Relaxed crystal structures

In2Ge3Bi2 (Pnnm), relaxed in r2SCAN+rVV10:
{"group": "Pnnm", "cell": {"a": 7.14, "b": 12.243, "c": 4.314}, "sites": [["In", "4g", -0.0242, 0.3418, 0], ["Ge", "2a", 0, 0, 0], ["Ge", "4g", 0.3569, 0.9386, 0], ["Bi", "4g", 0.4353, 0.6625, 0]]}

Ga2Sn3Bi2 (Pnnm), relaxed in r2SCAN+rVV10:
{"group": "Pnnm", "cell": {"a": 6.35, "b": 10.903, "c": 5.379}, "sites": [["Ga", "4g", 0.1698, 0.2483, 0], ["Sn", "2a", 0, 0, 0], ["Sn", "4g", 0.412, 0.8475, 0], ["Bi", "4g", 0.2425, 0.5857, 0]]}

In2Pb3Bi2 (Pnnm), relaxed in r2SCAN+rVV10:
{"group": "Pnnm", "cell": {"a": 6.604, "b": 10.842, "c": 5.965}, "sites": [["In", "4g", 0.1412, 0.2844, 0], ["Pb", "2a", 0, 0, 0], ["Pb", "4g", 0.439, 0.8507, 0], ["Bi", "4g", 0.283, 0.5713, 0]]}

In2Sn3Sb2 (Pnnm), relaxed in r2SCAN+rVV10:
{"group": "Pnnm", "cell": {"a": 6.439, "b": 10.304, "c": 5.855}, "sites": [["In", "4g", 0.139, 0.2881, 0], ["Sn", "2a", 0, 0, 0], ["Sn", "4g", 0.426, 0.8533, 0], ["Sb", "4g", 0.3008, 0.5715, 0]]}

Sn (Fm-3m), relaxed in r2SCAN+rVV10:
{"group": "Fm-3m", "cell": {"a": 4.752}, "sites": [["Sn", "4a", 0, 0, 0]]}

Sn (Fm-3m), relaxed in PBEsol:
{"group": "Fm-3m", "cell": {"a": 4.733}, "sites": [["Sn", "4a", 0, 0, 0]]}

Sn (Fd-3m), relaxed in r2SCAN+rVV10:
{"group": "Fd-3m", "origin": 2, "cell": {"a": 6.532}, "sites": [["Sn", "8a", 0.125, 0.125, 0.125]]}
